Relaxed structures from a DFT study of these cases:
- Mg on In's site with added H near the interface of amorphous Al2O3 on amorphous In3GaZn2O8
- Mg on In's site near the interface of amorphous Al2O3 on amorphous In3GaZn2O8

They can include metastable forms and reference structures, such as a clean host or a free molecule. Learned potentials proposed many of the starting structures, and made any amorphous part.

A periodic cell (Al52Ga10HIn29MgO158Zn20), relaxed in r2SCAN:
271
Lattice="11 0 0 0 11 0 0 0 26.1985" pbc="T T T"
O 7.543 9.477 0.242
O 0.334 10.068 0.206
In 8.235 3.522 0.405
In 2.553 3.744 0.649
O 5.54 7.163 0.623
Zn 6.952 0.242 0.823
Zn 3.601 0.336 0.777
O 9.217 5.186 1.016
Ga 5.727 5.273 1.054
In 3.464 7.454 1.109
In 9.397 9.111 1.083
O 5.972 3.19 1.152
O 1.313 7.731 1.159
O 3.85 5.218 1.419
In 0.085 6.027 1.422
Zn 0.044 2.413 1.632
O 9.176 2.239 1.71
O 3.269 9.674 1.74
O 3.286 2.034 1.909
Zn 1.333 9.722 1.961
O 1.033 3.974 2.271
O 5.848 0.109 2.427
O 9.441 7.491 2.403
O 0.858 0.786 2.572
O 8.844 10.527 2.565
Zn 8.448 5.732 2.726
In 5.326 2.117 2.795
O 6.516 5.636 2.763
O 3.932 7.261 3.17
Zn 4.122 5.187 3.426
Ga 10.311 0.091 3.521
Ga 2.336 1.544 3.473
Zn 8.864 2.733 3.534
O 0.565 6.505 3.61
O 0.23 9.436 3.623
In 4.278 9.46 3.573
O 7.156 1.972 3.937
O 9.431 4.508 4.021
Ga 10.187 7.728 4.114
O 4.707 3.523 4.2
O 6.143 8.926 4.224
In 7.256 10.704 4.152
O 3.559 0.385 4.271
In 0.64 4.431 4.32
Zn 2.305 7.119 4.292
O 10.039 1.513 4.607
In 6.401 6.888 4.592
O 2.649 5.287 4.828
O 1.768 2.582 4.885
O 8.531 7.13 5.003
O 2.931 8.726 5.209
Zn 1.163 9.492 5.367
In 6.308 2.888 5.625
O 8.854 10.174 5.552
O 6.84 5.003 5.699
O 10.841 8.091 5.888
Zn 4.304 0.524 6.05
O 6.342 0.505 5.984
In 8.95 4.992 6.072
In 3.131 3.904 6.214
O 0.103 4.843 6.311
O 5.112 6.907 6.269
In 9.15 1.049 6.476
Zn 1.168 1.591 6.513
O 4.516 2.396 6.625
O 8.123 2.954 6.751
In 8.881 8.416 6.83
O 1.166 10.66 6.848
Zn 0.376 6.566 7.075
In 3.859 8.266 7.111
Zn 5.838 5.473 7.339
O 10.609 1.984 7.515
O 4.285 10.314 7.603
O 2.115 2.831 7.732
O 9.349 6.431 7.655
O 1.762 7.764 7.858
O 7.123 8.742 7.893
In 6.415 10.768 8
O 4.152 4.721 8.108
Ga 0.909 9.473 8.203
O 8.345 0.548 8.384
In 3.987 2.56 8.717
O 10.148 9.157 8.767
O 5.932 1.697 8.933
In 7.76 2.777 8.856
O 6.822 4.819 8.924
In 0.372 3.018 9.098
O 4.329 8.036 9.205
Zn 8.635 5.596 9.264
O 9.438 3.848 9.704
Zn 2.256 7.499 9.811
In 6.526 8.111 9.783
O 1.79 9.663 9.817
In 3.936 10.111 9.86
O 3.25 1.086 10.01
In 4.78 5.22 10.101
In 9.26 0.079 10.174
O 6.073 10.143 10.206
Ga 10.131 8.047 10.318
O 10.845 1.349 10.382
O 1.844 3.717 10.38
O 8.472 7.218 10.384
O 0.493 6.888 10.584
Zn 1.479 0.431 10.655
O 4.636 3.249 10.743
Zn 5.948 1.637 10.937
O 7.945 1.675 10.878
O 3.17 6.337 11.07
O 5.957 6.587 11.116
O 9.885 9.521 11.503
Ga 2.994 2.728 11.567
In 1.436 5.304 11.811
In 9.218 2.971 11.851
O 3.686 9.479 11.945
Mg 4.425 7.537 12.042
Zn 7.744 6.433 12.126
O 2.097 1.263 12.324
O 10.851 3.998 12.413
O 7.931 4.561 12.585
O 5.31 1.157 12.681
O 2.878 4.057 12.85
Zn 5.505 10.264 12.757
O 5.978 8.432 12.943
O 10.004 1.392 13.287
Ga 9.95 8.962 13.277
O 8.683 7.608 13.437
Ga 0.82 1.437 13.592
In 2.471 9.513 13.587
O 0.671 8.368 13.713
O 0.922 5.669 14.001
O 3.708 7.572 13.982
H 4.618 7.972 13.958
Al 10.97 4.222 14.137
Ga 5.905 1.98 14.196
O 5.668 3.838 14.232
Al 7.492 4.203 14.255
Zn 3.863 4.476 14.34
O 7.707 2.407 14.446
In 7.173 8.546 14.604
O 1.305 10.946 14.568
O 0.929 2.874 14.731
O 6.421 10.52 14.671
O 9.431 9.906 14.813
Al 0.714 7.083 14.938
O 9.457 4.486 15.019
In 9.138 1.068 15.201
O 7.269 5.686 15.346
O 3.045 9.363 15.668
O 10.182 7.249 15.84
O 5.252 1.564 15.939
O 4.045 5.764 15.903
Al 8.961 5.942 15.938
Al 3.638 7.634 15.923
O 5.615 7.685 15.982
O 1.929 6.889 16.166
Al 6.167 0.069 16.305
O 3.003 3.519 16.283
Al 9.766 8.961 16.312
Al 1.819 10.518 16.254
Al 5.767 5.856 16.393
Al 1.226 2.64 16.489
O 8.08 8.484 16.637
O 10.388 2.057 16.689
Al 2.373 5.187 16.677
O 7.851 0.391 16.811
O 2.052 1.137 16.873
Al 4.54 2.869 16.947
O 0.289 9.711 16.936
O 0.643 4.322 17.025
O 5.731 4.185 17.223
Al 9.774 3.58 17.381
O 5.489 9.853 17.396
O 8.884 5.164 17.526
Al 6.538 8.281 17.499
O 8.035 2.89 17.828
O 3.822 7.769 17.869
O 6.619 6.412 17.973
Al 7.258 4.462 18.115
O 2.589 10.26 18.204
Al 7.916 1.238 18.355
O 2.531 5.324 18.434
Al 4.087 9.42 18.364
O 4.202 2.042 18.451
Al 2.538 1.145 18.704
Al 0.827 9.636 18.675
O 1.428 2.59 18.803
Al 2.688 6.972 18.964
Al 1.092 4.388 19.072
O 6.463 0.622 19.169
O 10.196 3.511 19.177
O 1.312 8.017 19.168
O 6.806 8.563 19.255
O 10.138 9.115 19.276
O 9.323 0.905 19.381
O 0.026 5.776 19.443
Al 10.883 1.869 19.535
O 0.785 0.225 19.557
Al 7.196 6.828 19.698
O 7.488 4.761 19.873
Al 10.645 7.46 19.913
Al 5.064 1.573 19.967
Al 9.421 5.057 19.953
O 8.907 6.831 20.039
O 4.513 9.385 20.148
Al 6.363 10.022 20.296
Al 9.461 10.373 20.272
O 3.337 0.905 20.398
O 3.411 6.803 20.556
O 1.817 4.337 20.899
O 5.91 6.418 20.875
O 5.896 2.862 20.969
O 7.953 10.236 21.079
O 0.423 1.922 21.276
Al 6.116 4.663 21.321
Al 4.806 7.792 21.309
O 5.548 0.395 21.389
Al 0.936 0.21 21.467
Al 3.775 10.514 21.487
O 9.82 4.653 21.633
O 0.129 7.45 21.628
O 2.061 9.845 21.55
Al 2.92 5.518 21.651
O 10.396 10.421 21.744
O 6.144 8.813 21.977
Al 1.351 3.118 22.089
O 4.339 4.595 22.208
Al 6.485 1.704 22.307
Al 1.677 8.175 22.398
Al 0.086 5.775 22.53
O 3.598 8.286 22.592
O 8.148 2.302 22.692
Al 7.531 9.594 22.667
O 7.159 4.869 22.831
O 1.862 6.321 22.813
O 2.741 2.427 23.003
Al 8.796 4.106 22.976
O 0.616 4.061 23.339
O 3.959 10.929 23.3
O 0.994 0.433 23.438
Al 10.423 10.011 23.44
Al 4.117 3.417 23.517
O 8.95 8.911 23.48
O 7.002 0.097 23.574
O 5.562 2.404 23.69
O 9.787 5.897 23.771
Al 2.628 0.874 23.886
O 0.717 8.818 23.866
O 4.964 6.434 24.084
Al 6.514 5.765 24.24
Al 4.104 7.904 24.221
Al 8.519 1.514 24.266
Al 9.207 7.387 24.426
Al 5.386 10.801 24.358
O 9.807 0.331 24.575
O 9.317 3.364 24.603
O 7.512 7.119 24.847
O 5.345 9.097 24.824
Al 0.046 3.852 24.971
O 3.978 3.391 25.299
Al 0.51 0.609 25.368
O 2.778 8.042 25.353
O 2.328 0.622 25.562
Al 5.656 2.585 25.596
O 6.56 4.608 25.58
Al 0.985 8.408 25.63
O 7.435 1.787 25.658
O 5.162 0.766 25.834
O 10.228 7.771 25.804
Al 6.511 8.215 25.836
O 0.436 2.334 25.866
O 0.993 4.958 25.971

A periodic cell (Al52Ga10HIn29MgO158Zn20), relaxed in r2SCAN:
271
Lattice="11 0 0 0 11 0 0 0 26.1985" pbc="T T T"
O 0.337 10.075 0.211
O 7.528 9.477 0.26
In 8.25 3.527 0.373
In 2.551 3.748 0.646
O 5.543 7.166 0.628
Zn 6.906 0.234 0.821
Zn 3.59 0.344 0.784
O 9.231 5.197 0.998
Ga 5.732 5.276 1.04
O 5.968 3.201 1.148
In 3.468 7.472 1.105
In 9.386 9.112 1.098
O 1.314 7.738 1.162
O 3.854 5.221 1.418
In 0.098 6.031 1.424
Zn 0.032 2.434 1.631
O 9.159 2.27 1.728
O 3.271 9.684 1.763
O 3.296 2.035 1.944
Zn 1.33 9.726 1.964
O 1.023 4.003 2.27
O 9.449 7.505 2.443
O 5.836 0.151 2.451
O 0.847 0.803 2.563
O 8.858 10.526 2.592
Zn 8.469 5.736 2.702
In 5.348 2.16 2.808
O 6.534 5.631 2.752
O 3.916 7.273 3.171
Zn 4.122 5.206 3.412
Ga 10.324 0.105 3.533
Ga 2.328 1.524 3.487
Zn 8.851 2.754 3.551
O 0.57 6.534 3.647
In 4.269 9.439 3.613
O 0.264 9.459 3.67
O 7.157 1.974 3.999
O 9.437 4.531 4.026
O 6.18 8.912 4.12
O 4.712 3.548 4.23
Ga 10.211 7.763 4.158
In 7.251 10.708 4.162
In 0.641 4.45 4.329
Zn 2.31 7.134 4.326
O 3.437 0.298 4.351
O 10.047 1.535 4.61
In 6.455 6.898 4.559
O 2.655 5.296 4.807
O 1.766 2.593 4.881
O 8.566 7.172 5.063
O 2.997 8.663 5.321
Zn 1.256 9.506 5.388
O 8.835 10.209 5.59
In 6.291 2.884 5.675
O 6.858 5.007 5.683
O 6.244 0.422 5.988
O 10.879 8.148 5.958
Zn 4.237 0.437 6.124
In 8.959 5.043 6.074
In 3.169 3.896 6.157
O 0.099 4.883 6.327
O 5.295 7.024 6.306
In 9.173 1.096 6.481
Zn 1.213 1.613 6.536
O 4.481 2.333 6.618
O 8.127 2.987 6.768
In 8.882 8.47 6.888
O 1.273 10.678 6.88
Zn 0.391 6.603 7.108
Zn 5.924 5.54 7.349
In 3.933 8.154 7.258
O 10.653 1.95 7.55
O 2.115 2.918 7.72
O 9.371 6.484 7.695
O 4.281 10.192 7.75
O 4.17 4.791 7.981
O 1.834 7.776 7.98
In 6.418 10.82 8.026
O 7.296 8.891 8.168
Ga 0.954 9.502 8.222
O 8.344 0.636 8.375
In 3.995 2.678 8.706
O 10.195 9.204 8.816
O 5.932 1.8 8.888
In 7.766 2.842 8.879
O 6.794 4.906 8.984
In 0.384 3.109 9.068
Zn 8.614 5.636 9.26
O 4.776 7.647 9.341
O 9.453 3.904 9.686
O 1.806 9.703 9.874
In 3.904 10.223 9.943
O 3.204 1.186 9.961
In 4.679 5.463 9.99
Zn 2.065 7.614 9.989
In 9.276 0.119 10.133
In 6.625 8.376 10.122
O 5.986 10.397 10.219
Ga 10.029 8.081 10.35
O 10.819 1.435 10.405
O 1.82 3.845 10.367
O 8.378 7.187 10.475
Zn 1.467 0.544 10.672
O 4.608 3.408 10.67
O 0.354 6.907 10.665
Zn 5.943 1.696 10.891
O 7.955 1.705 10.861
O 3.094 6.485 11.102
Ga 2.997 2.849 11.527
O 9.75 9.542 11.517
In 9.322 2.906 11.828
O 5.794 5.947 11.836
In 1.413 5.364 11.885
O 3.742 9.511 11.964
Zn 7.87 6.318 12.207
O 2.12 1.385 12.298
H 5.763 5.066 12.253
Mg 4.429 7.491 12.28
O 6.246 8.482 12.34
O 10.893 3.984 12.451
O 5.329 1.222 12.638
O 8.058 4.469 12.626
Zn 5.511 10.3 12.662
O 2.908 4.142 12.84
O 10.052 1.383 13.299
Ga 9.92 8.982 13.3
O 8.689 7.572 13.491
Ga 0.88 1.435 13.611
In 2.512 9.381 13.626
O 0.618 8.354 13.705
O 0.892 5.656 14.041
O 3.531 7.529 13.974
Ga 5.874 2.074 14.138
O 5.716 3.923 14.126
Al 10.971 4.196 14.182
Al 7.59 4.17 14.299
Zn 3.912 4.645 14.273
In 7.025 8.392 14.446
O 7.687 2.374 14.484
O 1.368 10.912 14.516
O 6.27 10.318 14.568
O 0.938 2.856 14.768
O 9.432 9.934 14.812
Al 0.741 7.089 14.956
O 9.454 4.455 15.086
In 9.168 1.067 15.205
O 7.29 5.676 15.338
O 3.066 9.359 15.724
O 5.228 1.538 15.845
Al 3.647 7.614 15.801
O 4.055 5.736 15.891
O 10.207 7.241 15.861
O 5.623 7.646 15.904
Al 8.962 5.972 15.979
Al 6.119 0.006 16.179
O 1.936 6.87 16.201
Al 1.813 10.498 16.225
O 2.989 3.499 16.32
Al 9.74 8.949 16.286
Al 5.772 5.824 16.38
Al 1.244 2.627 16.533
O 8.064 8.421 16.563
O 7.786 0.364 16.727
O 10.391 2.032 16.708
Al 2.377 5.172 16.679
O 2.056 1.103 16.86
Al 4.528 2.826 16.915
O 0.278 9.705 16.911
O 0.627 4.314 17.033
O 5.738 4.139 17.178
O 5.492 9.832 17.343
Al 9.774 3.576 17.362
Al 6.536 8.268 17.448
O 8.872 5.154 17.551
O 8.033 2.859 17.796
O 3.87 7.732 17.849
O 6.597 6.391 17.946
Al 7.25 4.421 18.105
O 2.587 10.238 18.224
Al 7.891 1.194 18.291
Al 4.088 9.392 18.312
O 4.211 1.989 18.418
O 2.534 5.301 18.436
Al 0.825 9.612 18.649
Al 2.537 1.109 18.69
O 1.42 2.565 18.762
Al 2.702 6.963 18.926
Al 1.088 4.373 19.06
O 1.31 7.992 19.141
O 6.461 0.596 19.158
O 10.183 3.489 19.169
O 6.809 8.554 19.212
O 9.305 0.868 19.325
O 10.136 9.093 19.257
O 0.02 5.753 19.446
O 0.77 0.204 19.538
Al 10.865 1.844 19.497
Al 7.185 6.821 19.665
Al 5.062 1.55 19.946
O 7.467 4.737 19.859
Al 9.409 5.04 19.935
Al 10.643 7.441 19.894
O 8.896 6.813 20.016
O 4.518 9.377 20.122
Al 9.456 10.353 20.247
Al 6.362 10.005 20.267
O 3.329 0.902 20.392
O 3.402 6.798 20.538
O 1.818 4.311 20.881
O 5.905 6.413 20.851
O 5.876 2.853 20.951
O 7.949 10.215 21.061
O 0.418 1.909 21.247
Al 6.105 4.659 21.302
Al 4.795 7.787 21.282
Al 0.93 0.197 21.436
O 5.546 0.382 21.38
O 2.057 9.836 21.543
Al 3.773 10.503 21.468
O 9.796 4.649 21.628
Al 2.91 5.507 21.625
O 0.12 7.446 21.612
O 10.387 10.416 21.727
O 6.138 8.799 21.965
Al 1.342 3.101 22.072
O 4.332 4.593 22.202
Al 6.463 1.704 22.284
Al 1.67 8.162 22.381
Al 0.074 5.769 22.517
O 3.594 8.273 22.58
Al 7.528 9.579 22.649
O 8.13 2.281 22.681
O 7.148 4.856 22.819
O 1.854 6.308 22.791
O 2.731 2.417 22.998
Al 8.774 4.066 22.954
O 0.608 4.048 23.32
O 3.951 10.919 23.292
O 0.98 0.421 23.436
Al 10.426 10.011 23.426
Al 4.106 3.413 23.509
O 8.949 8.91 23.473
O 7.007 0.085 23.577
O 5.551 2.393 23.682
O 9.814 5.91 23.783
Al 2.617 0.863 23.876
O 0.71 8.806 23.86
O 4.963 6.429 24.1
Al 8.473 1.458 24.249
Al 6.517 5.763 24.227
Al 4.1 7.9 24.21
Al 5.378 10.796 24.349
Al 9.215 7.393 24.425
O 9.796 0.32 24.571
O 9.304 3.369 24.588
O 7.515 7.118 24.841
O 5.343 9.093 24.818
Al 0.034 3.864 24.953
O 3.976 3.391 25.297
Al 0.497 0.617 25.365
O 2.777 8.051 25.352
O 2.322 0.64 25.561
Al 5.653 2.584 25.591
O 6.566 4.606 25.571
Al 0.979 8.415 25.627
O 7.424 1.785 25.657
O 5.155 0.759 25.832
O 10.22 7.785 25.817
Al 6.509 8.212 25.829
O 0.412 2.342 25.866
O 0.997 4.957 25.962

A periodic cell (Al52Ga10HIn29MgO158Zn20), relaxed in r2SCAN:
271
Lattice="11 0 0 0 11 0 0 0 26.1985" pbc="T T T"
O 7.541 9.477 0.244
O 0.336 10.071 0.207
In 8.242 3.521 0.394
In 2.551 3.745 0.647
O 5.544 7.161 0.628
Zn 6.948 0.241 0.824
Zn 3.599 0.34 0.776
O 9.217 5.187 1.013
Ga 5.727 5.268 1.056
In 3.468 7.455 1.108
In 9.398 9.119 1.082
O 5.968 3.19 1.155
O 1.317 7.734 1.161
O 3.848 5.218 1.421
In 0.084 6.031 1.417
Zn 0.045 2.412 1.63
O 9.176 2.241 1.707
O 3.269 9.677 1.74
O 3.284 2.036 1.91
Zn 1.333 9.727 1.961
O 1.032 3.973 2.271
O 5.847 0.112 2.43
O 9.437 7.495 2.399
O 0.856 0.788 2.577
O 8.842 10.534 2.565
Zn 8.446 5.736 2.719
In 5.321 2.12 2.798
O 6.515 5.633 2.765
O 3.936 7.264 3.17
Zn 4.117 5.189 3.427
Ga 10.307 0.096 3.526
Ga 2.334 1.548 3.475
Zn 8.86 2.74 3.526
O 0.562 6.507 3.606
O 0.227 9.44 3.621
In 4.279 9.468 3.57
O 7.154 1.98 3.938
O 9.428 4.514 4.017
Ga 10.185 7.731 4.107
O 4.702 3.526 4.206
O 6.141 8.934 4.23
In 7.255 10.711 4.151
O 3.567 0.396 4.271
In 0.638 4.433 4.318
Zn 2.304 7.123 4.284
O 10.037 1.525 4.605
In 6.396 6.892 4.584
O 2.644 5.292 4.829
O 1.768 2.585 4.888
O 8.527 7.135 4.997
O 2.925 8.734 5.197
Zn 1.157 9.497 5.367
O 8.862 10.186 5.542
In 6.308 2.894 5.627
O 6.837 5.009 5.702
O 10.837 8.095 5.881
O 6.349 0.517 5.987
Zn 4.307 0.532 6.053
In 8.946 5.004 6.064
In 3.135 3.907 6.212
O 0.097 4.845 6.309
O 5.103 6.908 6.254
In 9.141 1.065 6.471
Zn 1.17 1.593 6.514
O 4.519 2.401 6.635
O 8.12 2.97 6.763
In 8.881 8.426 6.817
O 1.187 10.662 6.85
Zn 0.373 6.571 7.065
In 3.858 8.275 7.092
Zn 5.829 5.481 7.335
O 10.611 1.966 7.523
O 9.348 6.442 7.648
O 4.292 10.316 7.602
O 2.113 2.84 7.731
O 1.756 7.774 7.846
O 7.12 8.749 7.874
In 6.412 10.774 8.004
O 4.154 4.728 8.111
Ga 0.916 9.487 8.21
O 8.338 0.557 8.375
In 3.981 2.571 8.726
O 10.149 9.171 8.761
O 5.93 1.703 8.943
In 7.751 2.787 8.863
O 6.809 4.857 8.947
In 0.373 3.019 9.096
O 4.333 8.023 9.174
Zn 8.65 5.598 9.253
O 9.435 3.849 9.698
In 6.504 8.093 9.747
Zn 2.237 7.485 9.779
O 1.798 9.659 9.828
In 3.947 10.097 9.868
O 3.268 1.074 10.002
In 4.794 5.246 10.104
In 9.267 0.082 10.151
O 6.084 10.12 10.224
Ga 10.117 8.056 10.308
O 10.849 1.351 10.387
O 1.841 3.727 10.377
O 8.457 7.222 10.366
O 0.471 6.887 10.572
Zn 1.498 0.446 10.661
O 4.634 3.27 10.745
Zn 5.942 1.635 10.941
O 7.945 1.672 10.874
O 3.144 6.328 11.029
O 5.924 6.652 11.176
O 9.882 9.535 11.486
Ga 2.994 2.765 11.58
In 9.229 2.946 11.85
In 1.414 5.314 11.81
O 3.734 9.5 11.963
Zn 7.747 6.411 12.095
Mg 4.308 7.482 12.123
O 2.103 1.302 12.317
O 10.863 3.963 12.409
O 7.956 4.563 12.571
O 5.303 1.206 12.694
O 2.886 4.103 12.849
Zn 5.391 10.308 12.856
O 5.827 8.366 13.185
O 10.012 1.365 13.301
Ga 9.931 8.99 13.262
O 8.599 7.691 13.359
Ga 0.837 1.411 13.602
In 2.471 9.399 13.613
O 0.612 8.355 13.704
H 5.075 8.156 13.814
O 0.893 5.656 13.988
O 3.522 7.532 13.963
Al 10.973 4.195 14.134
Ga 5.887 2.066 14.188
O 5.689 3.916 14.212
Al 7.53 4.231 14.252
Zn 3.899 4.631 14.278
O 7.702 2.428 14.435
O 1.329 10.906 14.547
O 0.927 2.853 14.74
In 7.265 8.587 14.699
O 6.398 10.507 14.656
O 9.398 9.891 14.83
Al 0.728 7.071 14.924
O 9.452 4.475 15.001
In 9.131 1.088 15.209
O 7.301 5.705 15.357
O 3.085 9.379 15.703
O 10.171 7.243 15.815
Al 3.638 7.627 15.825
O 5.237 1.591 15.912
O 4.061 5.772 15.899
Al 8.99 5.913 15.958
O 5.65 7.693 15.98
O 1.914 6.878 16.183
Al 1.837 10.515 16.245
Al 6.137 0.089 16.286
O 2.986 3.527 16.311
Al 9.793 8.952 16.334
Al 5.785 5.87 16.395
Al 1.236 2.643 16.501
O 10.385 2.048 16.701
Al 2.373 5.191 16.684
O 8.108 8.509 16.709
O 7.821 0.414 16.788
O 2.055 1.132 16.868
Al 4.529 2.887 16.945
O 0.31 9.705 16.933
O 0.626 4.316 17.038
O 5.738 4.191 17.216
Al 9.781 3.563 17.414
O 5.498 9.867 17.395
O 8.896 5.148 17.541
Al 6.533 8.285 17.518
O 8.035 2.887 17.844
O 3.846 7.758 17.862
O 6.633 6.41 17.98
Al 7.259 4.461 18.123
O 2.594 10.264 18.218
Al 4.087 9.411 18.344
Al 7.911 1.23 18.352
O 4.21 2.038 18.443
O 2.534 5.319 18.44
Al 2.546 1.142 18.701
Al 0.842 9.632 18.678
O 1.427 2.581 18.801
Al 2.705 6.973 18.952
Al 1.098 4.383 19.078
O 6.465 0.619 19.177
O 10.197 3.499 19.201
O 1.322 8.01 19.168
O 6.799 8.56 19.27
O 10.148 9.107 19.27
O 9.323 0.89 19.37
O 0.027 5.768 19.45
Al 10.885 1.857 19.54
O 0.783 0.217 19.564
Al 7.201 6.827 19.706
O 7.49 4.761 19.88
Al 10.654 7.454 19.914
Al 5.066 1.573 19.964
Al 9.423 5.054 19.964
O 8.913 6.83 20.045
O 4.513 9.389 20.145
Al 6.36 10.023 20.301
Al 9.464 10.361 20.268
O 3.341 0.912 20.398
O 3.417 6.8 20.553
O 1.823 4.329 20.899
O 5.915 6.42 20.883
O 5.894 2.866 20.965
O 7.956 10.229 21.079
O 0.425 1.916 21.28
Al 6.115 4.665 21.325
Al 4.805 7.796 21.303
O 5.55 0.398 21.394
Al 0.935 0.204 21.47
Al 3.776 10.517 21.482
O 9.818 4.653 21.644
Al 2.922 5.517 21.646
O 0.133 7.449 21.63
O 2.065 9.844 21.554
O 10.395 10.413 21.744
O 6.139 8.818 21.983
Al 1.354 3.113 22.09
O 4.341 4.595 22.211
Al 6.479 1.711 22.301
Al 1.681 8.171 22.398
Al 0.089 5.773 22.537
O 3.599 8.278 22.593
O 8.145 2.294 22.69
Al 7.534 9.589 22.667
O 7.16 4.863 22.835
O 1.866 6.316 22.811
O 2.744 2.421 23.004
Al 8.791 4.087 22.976
O 0.622 4.057 23.339
O 3.961 10.924 23.3
O 0.993 0.428 23.441
Al 10.425 10.004 23.441
Al 4.116 3.416 23.518
O 8.952 8.905 23.482
O 7.012 0.093 23.583
O 5.562 2.403 23.69
O 9.804 5.899 23.787
Al 2.629 0.869 23.885
O 0.72 8.814 23.868
O 4.967 6.429 24.096
Al 6.518 5.761 24.243
Al 4.107 7.9 24.221
Al 8.498 1.483 24.26
Al 9.212 7.384 24.433
Al 5.387 10.797 24.358
O 9.805 0.323 24.575
O 9.315 3.362 24.601
O 5.348 9.093 24.826
O 7.516 7.115 24.851
Al 0.042 3.856 24.968
O 3.977 3.391 25.301
Al 0.507 0.612 25.365
O 2.782 8.043 25.354
O 2.327 0.624 25.562
Al 5.655 2.585 25.599
O 6.561 4.602 25.581
Al 0.989 8.41 25.632
O 7.432 1.784 25.66
O 5.161 0.763 25.833
O 10.231 7.774 25.81
Al 6.513 8.211 25.838
O 0.434 2.336 25.864
O 0.992 4.959 25.971
